Relaxed point defects in MnGa4 (Im-3m)

Each is one defect in a periodic cell, named by the atoms that it adds and removes. Nearby atoms may have rearranged, and its site needn't be the most stable one. Unless it was free, the lattice is the bulk crystal's, which may come from another functional.

One Mn vacancy (Ga48Mn11, net moment 4.3 μB), relaxed in r2SCAN:
59
Lattice="-5.5687 -5.5687 -5.5687 5.5687 -5.5687 5.5687 0 0 16.7062" pbc="T T T"
Mn -2.784 -2.784 -2.784
Ga -1.388 -6.978 -1.388
Ga -4.185 -4.186 -1.428
Ga -1.388 -4.16 -1.388
Ga -1.317 -9.798 -1.318
Ga -1.317 -1.339 -1.318
Mn -5.563 -5.569 -0.005
Mn 0 -5.569 0
Ga 1.317 -9.798 1.318
Ga 1.317 -1.339 1.318
Ga -4.165 -6.964 1.379
Ga -1.371 -7.006 1.373
Ga 1.388 -6.978 1.388
Ga -4.165 -4.173 1.379
Ga 1.388 -4.16 1.388
Ga -1.371 -4.132 1.373
Mn -2.79 -8.346 2.791
Mn -2.79 -2.792 2.791
Mn 2.784 -2.784 2.784
Ga -1.374 -1.375 4.134
Ga 1.383 -1.383 4.141
Ga -1.379 -6.967 4.17
Ga 1.428 -6.949 4.187
Ga -1.379 -4.171 4.17
Ga 1.428 -4.188 4.187
Mn 0.002 -5.569 5.569
Ga 1.432 -6.947 6.944
Ga 4.234 -6.884 6.901
Ga 4.234 -4.253 6.901
Ga 1.432 -4.19 6.944
Ga -1.388 -9.745 6.951
Ga -1.392 -6.955 6.965
Ga -4.194 -4.193 7.003
Ga -1.392 -4.182 6.965
Ga -1.388 -1.392 6.951
Ga 1.392 -6.955 9.741
Ga 1.392 -4.182 9.741
Ga 4.194 -4.193 9.703
Ga 1.388 -9.745 9.756
Ga -4.234 -6.884 9.805
Ga -1.432 -6.947 9.762
Ga -4.234 -4.253 9.805
Ga -1.432 -4.19 9.762
Ga 1.388 -1.392 9.756
Mn -0.002 -5.569 11.137
Ga 1.379 -6.967 12.536
Ga -1.428 -6.949 12.519
Ga -1.428 -4.188 12.519
Ga 1.379 -4.171 12.536
Ga -1.383 -1.383 12.565
Ga 1.374 -1.375 12.572
Mn 2.79 -8.346 13.915
Mn 2.79 -2.792 13.915
Ga 1.371 -7.006 15.333
Ga 4.165 -6.964 15.328
Ga 4.165 -4.173 15.328
Ga 1.371 -4.132 15.333
Mn 5.563 -5.569 16.711
Ga 4.185 -4.186 18.134
